Relaxed structures from a DFT study of these cases:
- MoOCl4 adsorbed on a full inhibitor layer of aniline (bound by aniline → C6H6N* + ½ H2; 4.5 per nm²) on bare TiN(100)
- the reaction [C6H6N]* + MoOCl4 → Cl* + [C6H6N]MoOCl3 at a full inhibitor layer of aniline (bound by aniline → C6H6N* + ½ H2; 4.5 per nm²) on bare TiN(100)
- the reaction MoOCl4 → MoOCl3* + Cl* at a full inhibitor layer of aniline (bound by aniline → C6H6N* + ½ H2; 4.5 per nm²) on bare TiN(100)
- MoOCl4 adsorbed on a full inhibitor layer of aniline (bound by aniline → C6H6N* + ½ H2; 4.5 per nm²), less one molecule per cell, on bare TiN(100)
- the reaction MoOCl4 → MoOCl3* + Cl* at a full inhibitor layer of aniline (bound by aniline → C6H6N* + ½ H2; 4.5 per nm²), less one molecule per cell, on bare TiN(100)

They can include metastable forms and reference structures, such as a clean host or a free molecule. Learned potentials proposed many of the starting structures, and made any amorphous part.

A slab (C48Cl4H48MoN88OTi80), relaxed in r2SCAN+rVV10 with the first 80 atoms held:
270
Lattice="13.3585 0 0 0 13.3585 0 0 0 27.5" pbc="T T F"
N 0 0 6
N 6.679 0 6
Ti 4.676 0.668 6
Ti 11.355 0.668 6
N 2.672 1.336 6
N 9.351 1.336 6
Ti 0.668 2.004 6
Ti 7.347 2.004 6
N 5.343 2.672 6
N 12.023 2.672 6
Ti 3.34 3.34 6
Ti 10.019 3.34 6
N 1.336 4.008 6
N 8.015 4.008 6
Ti 6.011 4.676 6
Ti 12.691 4.676 6
N 4.008 5.343 6
N 10.687 5.343 6
Ti 2.004 6.011 6
Ti 8.683 6.011 6
N 0 6.679 6
N 6.679 6.679 6
Ti 4.676 7.347 6
Ti 11.355 7.347 6
N 2.672 8.015 6
N 9.351 8.015 6
Ti 0.668 8.683 6
Ti 7.347 8.683 6
N 5.343 9.351 6
N 12.023 9.351 6
Ti 3.34 10.019 6
Ti 10.019 10.019 6
N 1.336 10.687 6
N 8.015 10.687 6
Ti 6.011 11.355 6
Ti 12.691 11.355 6
N 4.008 12.023 6
N 10.687 12.023 6
Ti 2.004 12.691 6
Ti 8.683 12.691 6
Ti 0 0 8.112
Ti 6.679 0 8.112
N 4.676 0.668 8.112
N 11.355 0.668 8.112
Ti 2.672 1.336 8.112
Ti 9.351 1.336 8.112
N 0.668 2.004 8.112
N 7.347 2.004 8.112
Ti 5.343 2.672 8.112
Ti 12.023 2.672 8.112
N 3.34 3.34 8.112
N 10.019 3.34 8.112
Ti 1.336 4.008 8.112
Ti 8.015 4.008 8.112
N 6.011 4.676 8.112
N 12.691 4.676 8.112
Ti 4.008 5.343 8.112
Ti 10.687 5.343 8.112
N 2.004 6.011 8.112
N 8.683 6.011 8.112
Ti 0 6.679 8.112
Ti 6.679 6.679 8.112
N 4.676 7.347 8.112
N 11.355 7.347 8.112
Ti 2.672 8.015 8.112
Ti 9.351 8.015 8.112
N 0.668 8.683 8.112
N 7.347 8.683 8.112
Ti 5.343 9.351 8.112
Ti 12.023 9.351 8.112
N 3.34 10.019 8.112
N 10.019 10.019 8.112
Ti 1.336 10.687 8.112
Ti 8.015 10.687 8.112
N 6.011 11.355 8.112
N 12.691 11.355 8.112
Ti 4.008 12.023 8.112
Ti 10.687 12.023 8.112
N 2.004 12.691 8.112
N 8.683 12.691 8.112
Ti 4.7 0.65 10.223
Ti 11.379 0.651 10.223
N 2.678 1.329 10.24
N 9.357 1.329 10.24
Ti 0.67 2.003 10.23
Ti 7.349 2.002 10.231
N 5.337 2.678 10.244
N 12.016 2.679 10.244
Ti 3.309 3.355 10.224
Ti 9.988 3.354 10.224
Ti 6.057 4.687 10.228
Ti 12.737 4.687 10.229
N 10.687 5.343 10.25
Ti 1.96 6.002 10.222
Ti 8.64 6.003 10.219
Ti 4.7 7.329 10.222
Ti 11.381 7.329 10.221
N 2.679 8.007 10.239
N 9.358 8.008 10.238
Ti 0.671 8.682 10.23
Ti 7.351 8.684 10.227
N 5.338 9.358 10.243
N 12.017 9.358 10.242
Ti 3.311 10.035 10.222
Ti 9.991 10.035 10.22
Ti 6.058 11.369 10.228
Ti 12.737 11.368 10.228
N 4.007 12.023 10.25
N 10.687 12.023 10.25
Ti 1.961 12.683 10.221
Ti 8.639 12.684 10.221
N 6.677 0.007 10.257
N 13.356 0.007 10.257
N 1.338 4.001 10.255
N 8.017 4.001 10.254
N 4.007 5.343 10.252
N 6.677 6.686 10.255
N 13.356 6.686 10.258
N 1.339 10.68 10.254
N 8.019 10.681 10.253
Ti 2.662 1.341 12.231
Ti 9.341 1.342 12.231
Ti 5.35 2.662 12.226
Ti 12.03 2.662 12.226
Ti 4.003 5.346 12.245
Ti 10.679 5.345 12.24
Ti 2.665 8.022 12.226
Ti 9.344 8.022 12.225
Ti 5.352 9.341 12.224
Ti 12.03 9.341 12.223
Ti 4.001 12.024 12.241
Ti 10.683 12.025 12.241
N 4.645 0.668 12.326
N 11.325 0.669 12.327
N 0.67 2.004 12.328
N 7.347 2.002 12.332
N 3.361 3.332 12.334
N 10.038 3.332 12.335
N 6.005 4.681 12.335
N 12.685 4.68 12.338
N 2.015 6.015 12.327
N 8.696 6.016 12.322
N 4.645 7.348 12.323
N 11.325 7.348 12.323
N 0.67 8.684 12.33
N 7.354 8.688 12.322
N 3.362 10.009 12.334
N 10.043 10.01 12.329
N 6.009 11.36 12.331
N 12.684 11.36 12.335
N 2.015 12.694 12.324
N 8.695 12.695 12.324
Ti 8.044 4.003 12.549
Ti 6.655 6.674 12.524
Ti 13.329 6.669 12.537
Ti 1.368 10.682 12.543
Ti 8.053 10.682 12.543
Ti 6.65 13.35 12.546
Ti 13.33 13.351 12.535
Ti 1.369 4.001 12.553
H 2.933 1.763 14.415
H 9.553 1.764 14.42
H 2.769 8.384 14.43
H 9.578 8.412 14.423
N 6.566 0.134 14.5
N 13.263 0.166 14.49
N 1.426 4.004 14.502
N 8.086 4.027 14.497
N 13.245 6.836 14.491
N 6.589 6.877 14.468
N 1.428 10.722 14.493
N 8.139 10.701 14.493
H 5.127 11.223 14.52
H 5.142 4.622 14.614
H 11.818 4.561 14.596
H 11.832 11.252 14.602
H 7.126 0.926 14.817
H 0.475 0.959 14.783
H 1.02 4.875 14.843
H 7.68 4.902 14.829
H 0.451 7.632 14.786
H 7.176 7.661 14.754
H 1.064 11.619 14.815
H 7.75 11.582 14.828
C 2.506 2.003 15.388
C 9.144 2.023 15.397
C 2.398 8.685 15.409
C 9.164 8.679 15.395
C 11.871 5.107 15.534
C 5.163 5.207 15.53
C 5.21 11.714 15.485
C 11.889 11.798 15.539
C 1.769 3.191 15.557
C 8.424 3.223 15.559
C 12.598 6.311 15.591
C 5.904 6.403 15.568
C 1.738 9.918 15.561
C 8.467 9.892 15.553
C 5.945 12.91 15.59
C 12.619 13.001 15.594
H 3.404 0.281 16.291
H 10.017 0.294 16.308
H 3.202 6.929 16.328
H 9.975 6.92 16.306
C 2.838 1.188 16.463
C 9.472 1.215 16.476
C 2.701 7.875 16.492
C 9.454 7.855 16.473
H 4.183 10.145 16.513
H 10.822 3.595 16.625
H 10.845 10.288 16.635
C 4.7 11.09 16.615
H 4.071 3.75 16.654
C 11.333 4.546 16.685
C 4.582 4.702 16.685
C 11.356 11.239 16.693
C 12.738 0.281 16.844
C 12.705 6.953 16.841
C 5.995 7.087 16.795
H 6.546 8.02 16.833
C 6.093 0.118 16.871
H 13.276 1.22 16.902
C 1.413 3.539 16.878
C 8.077 3.588 16.877
H 13.234 7.897 16.902
C 1.422 10.313 16.878
C 8.122 10.262 16.871
H 6.626 1.056 16.976
H 0.868 4.462 17.045
H 7.533 4.513 17.04
H 7.609 11.204 17.032
H 0.935 11.27 17.035
C 2.473 1.55 17.754
C 9.12 1.598 17.765
C 9.089 8.233 17.76
C 2.376 8.283 17.781
C 11.473 5.178 17.916
C 4.69 5.384 17.892
C 5.404 6.578 17.937
C 8.436 9.45 17.947
C 4.88 11.648 17.875
C 11.501 11.872 17.923
C 1.771 2.739 17.95
C 8.432 2.796 17.954
C 12.158 6.389 17.981
C 1.744 9.512 17.96
C 5.577 12.847 17.992
C 12.192 13.08 17.986
H 2.752 0.93 18.596
H 9.372 0.971 18.612
H 9.309 7.585 18.599
H 2.615 7.651 18.626
H 11.056 4.727 18.808
H 4.233 4.985 18.788
H 4.487 11.154 18.755
H 11.084 11.426 18.817
H 12.309 0.236 18.933
O 5.251 2.504 18.913
H 12.267 6.903 18.929
H 5.5 7.115 18.874
H 8.154 9.768 18.944
H 1.506 3.046 18.955
H 8.161 3.111 18.955
H 1.494 9.853 18.959
H 5.726 13.29 18.967
Mo 5.317 2.576 20.566
Cl 6.612 4.468 20.966
Cl 7.197 1.331 21.134
Cl 4.065 0.73 21.235
Cl 3.489 3.866 21.199

A slab (C48Cl4H48MoN88OTi80, net moment 0.8 μB), relaxed in r2SCAN+rVV10 with the first 80 atoms held:
270
Lattice="13.3585 0 0 0 13.3585 0 0 0 27.5" pbc="T T F"
N 0 0 6
N 6.679 0 6
Ti 4.676 0.668 6
Ti 11.355 0.668 6
N 2.672 1.336 6
N 9.351 1.336 6
Ti 0.668 2.004 6
Ti 7.347 2.004 6
N 5.343 2.672 6
N 12.023 2.672 6
Ti 3.34 3.34 6
Ti 10.019 3.34 6
N 1.336 4.008 6
N 8.015 4.008 6
Ti 6.011 4.676 6
Ti 12.691 4.676 6
N 4.008 5.343 6
N 10.687 5.343 6
Ti 2.004 6.011 6
Ti 8.683 6.011 6
N 0 6.679 6
N 6.679 6.679 6
Ti 4.676 7.347 6
Ti 11.355 7.347 6
N 2.672 8.015 6
N 9.351 8.015 6
Ti 0.668 8.683 6
Ti 7.347 8.683 6
N 5.343 9.351 6
N 12.023 9.351 6
Ti 3.34 10.019 6
Ti 10.019 10.019 6
N 1.336 10.687 6
N 8.015 10.687 6
Ti 6.011 11.355 6
Ti 12.691 11.355 6
N 4.008 12.023 6
N 10.687 12.023 6
Ti 2.004 12.691 6
Ti 8.683 12.691 6
Ti 0 0 8.112
Ti 6.679 0 8.112
N 4.676 0.668 8.112
N 11.355 0.668 8.112
Ti 2.672 1.336 8.112
Ti 9.351 1.336 8.112
N 0.668 2.004 8.112
N 7.347 2.004 8.112
Ti 5.343 2.672 8.112
Ti 12.023 2.672 8.112
N 3.34 3.34 8.112
N 10.019 3.34 8.112
Ti 1.336 4.008 8.112
Ti 8.015 4.008 8.112
N 6.011 4.676 8.112
N 12.691 4.676 8.112
Ti 4.008 5.343 8.112
Ti 10.687 5.343 8.112
N 2.004 6.011 8.112
N 8.683 6.011 8.112
Ti 0 6.679 8.112
Ti 6.679 6.679 8.112
N 4.676 7.347 8.112
N 11.355 7.347 8.112
Ti 2.672 8.015 8.112
Ti 9.351 8.015 8.112
N 0.668 8.683 8.112
N 7.347 8.683 8.112
Ti 5.343 9.351 8.112
Ti 12.023 9.351 8.112
N 3.34 10.019 8.112
N 10.019 10.019 8.112
Ti 1.336 10.687 8.112
Ti 8.015 10.687 8.112
N 6.011 11.355 8.112
N 12.691 11.355 8.112
Ti 4.008 12.023 8.112
Ti 10.687 12.023 8.112
N 2.004 12.691 8.112
N 8.683 12.691 8.112
Ti 4.7 0.65 10.223
Ti 11.379 0.651 10.223
N 2.678 1.33 10.241
N 9.357 1.33 10.24
Ti 0.671 2.003 10.23
Ti 7.349 2.002 10.231
N 5.337 2.678 10.244
N 12.017 2.678 10.244
Ti 3.309 3.355 10.224
Ti 9.989 3.355 10.224
Ti 6.056 4.686 10.228
Ti 12.737 4.686 10.229
Ti 1.96 6.004 10.223
Ti 8.64 6.004 10.22
Ti 4.699 7.329 10.221
Ti 11.38 7.329 10.221
N 2.678 8.009 10.239
N 9.358 8.009 10.238
Ti 0.671 8.682 10.23
Ti 7.351 8.684 10.227
N 5.339 9.357 10.243
N 12.018 9.357 10.242
Ti 3.311 10.035 10.223
Ti 9.991 10.035 10.22
Ti 6.058 11.368 10.228
Ti 12.737 11.366 10.227
Ti 1.961 12.684 10.222
Ti 8.64 12.686 10.221
N 6.677 0.006 10.256
N 13.356 0.006 10.257
N 1.338 4.002 10.255
N 8.017 4.001 10.253
N 4.007 5.343 10.253
N 10.687 5.343 10.251
N 6.677 6.686 10.254
N 13.356 6.685 10.258
N 1.339 10.681 10.254
N 8.019 10.682 10.252
N 4.007 12.022 10.251
N 10.687 12.023 10.251
Ti 2.662 1.341 12.233
Ti 9.341 1.342 12.232
Ti 5.35 2.662 12.227
Ti 12.03 2.662 12.227
Ti 4.004 5.347 12.246
Ti 10.679 5.345 12.242
Ti 2.664 8.022 12.228
Ti 9.344 8.022 12.226
Ti 5.353 9.341 12.225
Ti 12.031 9.341 12.224
Ti 4.002 12.024 12.243
Ti 10.683 12.026 12.241
N 4.645 0.669 12.325
N 11.324 0.669 12.326
N 0.67 2.003 12.327
N 7.347 2.001 12.331
N 3.361 3.333 12.333
N 10.038 3.333 12.334
N 6.005 4.681 12.334
N 12.684 4.68 12.337
N 2.015 6.016 12.327
N 8.697 6.016 12.321
N 4.645 7.348 12.322
N 11.324 7.348 12.323
N 0.67 8.683 12.33
N 7.354 8.688 12.32
N 3.362 10.009 12.333
N 10.043 10.01 12.328
N 6.009 11.36 12.329
N 12.684 11.36 12.335
N 2.016 12.694 12.324
N 8.696 12.695 12.323
Ti 6.655 6.675 12.526
Ti 13.328 6.668 12.542
Ti 1.368 10.683 12.545
Ti 8.053 10.682 12.544
Ti 6.649 13.35 12.55
Ti 13.33 13.351 12.538
Ti 1.369 4.001 12.557
Ti 8.044 4.004 12.551
H 2.942 1.763 14.409
H 9.557 1.759 14.415
H 2.774 8.383 14.428
H 9.583 8.414 14.418
N 6.562 0.127 14.497
N 13.261 0.164 14.489
N 1.423 3.996 14.5
N 8.081 4.019 14.494
N 13.241 6.829 14.492
N 6.588 6.88 14.464
N 1.424 10.716 14.492
N 8.136 10.699 14.49
H 5.12 11.215 14.511
H 5.133 4.628 14.61
H 11.806 4.556 14.598
H 11.825 11.253 14.599
H 7.177 7.662 14.75
H 7.122 0.918 14.817
H 0.476 0.956 14.781
H 1.017 4.867 14.844
H 7.675 4.893 14.828
H 0.449 7.624 14.789
H 1.06 11.613 14.815
H 7.747 11.58 14.825
C 2.509 1.997 15.382
C 9.143 2.014 15.39
C 2.397 8.679 15.406
C 9.166 8.679 15.39
C 11.861 5.103 15.536
C 5.158 5.213 15.526
C 5.206 11.703 15.478
C 11.886 11.797 15.538
C 1.769 3.182 15.555
C 8.421 3.212 15.555
C 12.592 6.304 15.594
C 5.903 6.406 15.566
C 1.735 9.911 15.56
C 8.468 9.891 15.55
C 5.942 12.898 15.587
C 12.617 12.998 15.594
H 3.412 0.274 16.283
H 10.016 0.284 16.3
H 3.202 6.923 16.324
H 9.981 6.921 16.301
C 2.843 1.18 16.455
C 9.471 1.204 16.469
C 2.7 7.868 16.489
C 9.459 7.855 16.468
H 4.182 10.13 16.503
H 10.8 3.598 16.625
H 10.842 10.287 16.635
C 4.699 11.073 16.607
H 4.069 3.755 16.654
C 11.316 4.546 16.686
C 4.581 4.707 16.684
C 11.354 11.238 16.692
C 12.74 0.278 16.842
C 12.701 6.945 16.844
C 5.999 7.089 16.792
H 6.553 8.02 16.828
C 6.096 0.099 16.869
H 13.279 1.216 16.9
C 1.412 3.527 16.876
C 8.073 3.575 16.872
H 13.235 7.887 16.904
C 1.418 10.305 16.876
C 8.123 10.26 16.867
H 6.628 1.038 16.977
H 0.866 4.45 17.044
H 7.527 4.5 17.036
H 7.609 11.202 17.029
H 0.931 11.262 17.033
C 2.477 1.54 17.747
C 9.117 1.586 17.758
C 9.097 8.234 17.755
C 2.373 8.275 17.777
C 1.773 2.726 17.947
C 8.429 2.783 17.949
C 11.453 5.18 17.917
C 4.696 5.387 17.891
C 5.41 6.581 17.935
C 8.44 9.45 17.943
C 4.885 11.627 17.868
C 11.502 11.87 17.922
C 12.146 6.387 17.982
C 1.74 9.503 17.958
C 5.583 12.825 17.989
C 12.194 13.078 17.985
H 2.762 0.922 18.589
H 9.366 0.959 18.605
H 2.613 7.643 18.622
H 9.322 7.589 18.594
H 4.494 11.131 18.748
O 5.275 2.491 18.844
H 11.022 4.738 18.807
H 4.246 4.986 18.789
H 11.086 11.424 18.817
H 12.313 0.232 18.933
H 12.255 6.901 18.93
H 5.513 7.113 18.873
H 8.159 9.767 18.941
H 1.514 3.032 18.954
H 8.157 3.096 18.95
H 1.49 9.843 18.957
H 5.734 13.264 18.966
Mo 5.341 2.556 20.5
Cl 6.661 4.446 20.912
Cl 7.219 1.289 21.07
Cl 3.513 3.861 21.147
Cl 4.07 0.709 21.169

A slab (C48Cl4H48MoN88OTi80), relaxed in r2SCAN+rVV10 with the first 80 atoms held:
270
Lattice="13.3585 0 0 0 13.3585 0 0 0 27.5" pbc="T T F"
N 0 0 6
N 6.679 0 6
Ti 4.676 0.668 6
Ti 11.355 0.668 6
N 2.672 1.336 6
N 9.351 1.336 6
Ti 0.668 2.004 6
Ti 7.347 2.004 6
N 5.343 2.672 6
N 12.023 2.672 6
Ti 3.34 3.34 6
Ti 10.019 3.34 6
N 1.336 4.008 6
N 8.015 4.008 6
Ti 6.011 4.676 6
Ti 12.691 4.676 6
N 4.008 5.343 6
N 10.687 5.343 6
Ti 2.004 6.011 6
Ti 8.683 6.011 6
N 0 6.679 6
N 6.679 6.679 6
Ti 4.676 7.347 6
Ti 11.355 7.347 6
N 2.672 8.015 6
N 9.351 8.015 6
Ti 0.668 8.683 6
Ti 7.347 8.683 6
N 5.343 9.351 6
N 12.023 9.351 6
Ti 3.34 10.019 6
Ti 10.019 10.019 6
N 1.336 10.687 6
N 8.015 10.687 6
Ti 6.011 11.355 6
Ti 12.691 11.355 6
N 4.008 12.023 6
N 10.687 12.023 6
Ti 2.004 12.691 6
Ti 8.683 12.691 6
Ti 0 0 8.112
Ti 6.679 0 8.112
N 4.676 0.668 8.112
N 11.355 0.668 8.112
Ti 2.672 1.336 8.112
Ti 9.351 1.336 8.112
N 0.668 2.004 8.112
N 7.347 2.004 8.112
Ti 5.343 2.672 8.112
Ti 12.023 2.672 8.112
N 3.34 3.34 8.112
N 10.019 3.34 8.112
Ti 1.336 4.008 8.112
Ti 8.015 4.008 8.112
N 6.011 4.676 8.112
N 12.691 4.676 8.112
Ti 4.008 5.343 8.112
Ti 10.687 5.343 8.112
N 2.004 6.011 8.112
N 8.683 6.011 8.112
Ti 0 6.679 8.112
Ti 6.679 6.679 8.112
N 4.676 7.347 8.112
N 11.355 7.347 8.112
Ti 2.672 8.015 8.112
Ti 9.351 8.015 8.112
N 0.668 8.683 8.112
N 7.347 8.683 8.112
Ti 5.343 9.351 8.112
Ti 12.023 9.351 8.112
N 3.34 10.019 8.112
N 10.019 10.019 8.112
Ti 1.336 10.687 8.112
Ti 8.015 10.687 8.112
N 6.011 11.355 8.112
N 12.691 11.355 8.112
Ti 4.008 12.023 8.112
Ti 10.687 12.023 8.112
N 2.004 12.691 8.112
N 8.683 12.691 8.112
N 6.671 0.009 10.247
Ti 4.675 0.659 10.221
Ti 11.378 0.651 10.224
N 9.356 1.329 10.238
Ti 0.682 1.996 10.24
Ti 7.344 1.993 10.224
N 12.016 2.677 10.24
Ti 3.314 3.362 10.239
Ti 9.979 3.354 10.222
Ti 6.048 4.687 10.24
Ti 12.726 4.69 10.216
N 10.681 5.345 10.241
Ti 1.981 5.999 10.237
Ti 8.63 6.005 10.222
Ti 4.714 7.309 10.244
Ti 11.377 7.334 10.215
N 2.69 8.003 10.243
N 9.358 8.01 10.24
Ti 0.679 8.676 10.226
Ti 7.351 8.689 10.226
N 5.339 9.356 10.245
N 12.021 9.36 10.244
Ti 3.311 10.034 10.222
Ti 9.992 10.037 10.217
N 8.02 10.684 10.244
Ti 6.059 11.375 10.218
Ti 12.743 11.366 10.226
N 4.006 12.024 10.249
N 10.691 12.022 10.246
Ti 1.965 12.697 10.234
Ti 8.645 12.687 10.212
N 13.357 0.006 10.261
N 2.675 1.337 10.259
N 5.336 2.679 10.258
N 1.333 4.002 10.259
N 8.01 3.999 10.256
N 4.011 5.339 10.26
N 0.002 6.686 10.254
N 6.68 6.687 10.265
N 1.342 10.681 10.256
Ti 9.336 1.329 12.237
Ti 12.011 2.661 12.214
Ti 10.679 5.354 12.232
Ti 2.682 8.009 12.231
Ti 9.354 8.039 12.227
Ti 12.031 9.349 12.228
Ti 5.363 9.356 12.223
Ti 3.998 12.03 12.242
Ti 10.684 12.023 12.231
N 4.658 0.664 12.291
N 11.33 0.667 12.335
N 0.646 2.014 12.34
N 7.344 1.979 12.308
Ti 5.351 2.649 12.255
N 3.347 3.338 12.312
N 10.023 3.344 12.333
N 6.023 4.659 12.316
N 12.648 4.684 12.305
N 2.008 6.023 12.317
N 8.698 6.01 12.308
N 11.319 7.35 12.311
N 0.684 8.681 12.306
N 7.355 8.715 12.312
N 3.371 10.007 12.327
N 10.042 10.013 12.334
N 12.686 11.35 12.344
N 6.007 11.364 12.314
N 2.018 12.678 12.318
N 8.696 12.707 12.295
Ti 2.681 1.37 12.357
Ti 4.029 5.314 12.352
N 4.701 7.36 12.381
Ti 1.287 4.017 12.526
Ti 8.024 3.974 12.52
Ti 13.314 6.711 12.525
Ti 8.055 10.695 12.534
Ti 13.332 13.327 12.546
Ti 6.645 13.355 12.523
Ti 6.699 6.72 12.607
Ti 1.378 10.651 12.555
H 9.952 2.005 14.235
N 1.22 4.227 14.445
N 8.153 10.898 14.449
N 0.001 0.017 14.495
N 6.534 0.105 14.475
N 7.936 3.784 14.501
H 1.859 5.015 14.547
H 11.374 5.017 14.521
H 7.951 6.099 14.494
N 7.117 6.687 14.507
N 13.177 7.021 14.458
H 2.911 8.2 14.493
N 1.464 10.544 14.495
H 4.986 11.246 14.452
H 9.44 8.562 14.605
H 0.678 0.743 14.734
H 11.643 11.314 14.731
H 7.759 11.816 14.667
H 7.041 0.928 14.799
Cl 2.803 1.385 14.806
Cl 4.132 5.216 14.813
H 0.489 7.724 14.764
H 1.081 11.424 14.838
H 7.146 4.303 14.881
H 12.601 2.506 15.087
C 9.408 1.956 15.176
C 11.478 5.581 15.448
C 2.489 8.526 15.446
C 5.087 11.733 15.418
C 8.42 2.923 15.456
C 12.427 6.614 15.531
H 5.484 8.59 15.505
C 5.869 12.89 15.543
O 5.379 2.624 15.556
C 9.218 9.036 15.559
C 1.782 9.737 15.56
C 8.561 10.269 15.594
C 0.818 3.852 15.695
C 12.008 11.724 15.671
C 12.924 12.789 15.661
C 6.843 6.955 15.835
H 10.595 0.322 15.877
C 13.131 2.948 15.928
C 9.853 1.063 16.142
Mo 3.946 3.12 16.242
C 5.976 7.969 16.248
H 3.971 10.223 16.417
H 10.174 4.263 16.506
H 8.251 5.49 16.512
H 3.41 6.883 16.453
C 4.534 11.133 16.537
C 10.841 5.11 16.587
C 2.808 7.771 16.568
H 2.159 5.233 16.667
H 10.024 7.417 16.663
C 9.559 8.384 16.725
C 6.04 0.057 16.834
C 7.96 2.978 16.793
C 1.454 4.425 16.82
C 7.511 6.214 16.825
C 12.646 7.193 16.799
H 10.932 10.315 16.844
H 0.861 0.611 16.914
H 6.633 0.949 16.947
H 13.345 8.015 16.877
C 1.439 10.141 16.866
C 8.312 10.847 16.853
C 11.596 11.161 16.865
H 7.821 11.81 16.898
C 0.079 13.223 16.901
H 0.949 11.092 16.992
H 7.189 3.691 17.056
C 12.729 2.666 17.22
C 9.387 1.139 17.447
H 11.883 2.013 17.374
C 5.781 8.205 17.601
C 8.461 2.13 17.765
C 11.11 5.656 17.834
C 2.436 8.181 17.84
C 4.72 11.663 17.807
Cl 3.243 1.681 17.92
Cl 4.587 4.589 17.939
C 12.019 6.708 17.928
H 5.133 9.012 17.908
C 5.481 12.815 17.945
C 9.283 8.95 17.965
C 1.756 9.386 17.978
C 8.659 10.19 18.018
C 1.065 4.099 18.114
C 12.037 11.664 18.086
C 12.969 12.696 18.093
H 9.748 0.443 18.194
C 7.277 6.424 18.167
C 0.023 3.214 18.322
C 6.403 7.425 18.567
H 10.63 5.253 18.718
H 2.709 7.58 18.699
H 4.27 11.184 18.668
H 8.079 2.217 18.777
H 1.588 4.552 18.947
H 7.797 5.818 18.901
H 12.239 7.159 18.89
H 9.54 8.414 18.871
H 5.632 13.262 18.92
H 1.47 9.753 18.958
H 8.432 10.652 18.974
H 11.679 11.225 19.01
H 0.011 13.076 19.027
H 13.058 2.965 19.325
H 6.223 7.615 19.619
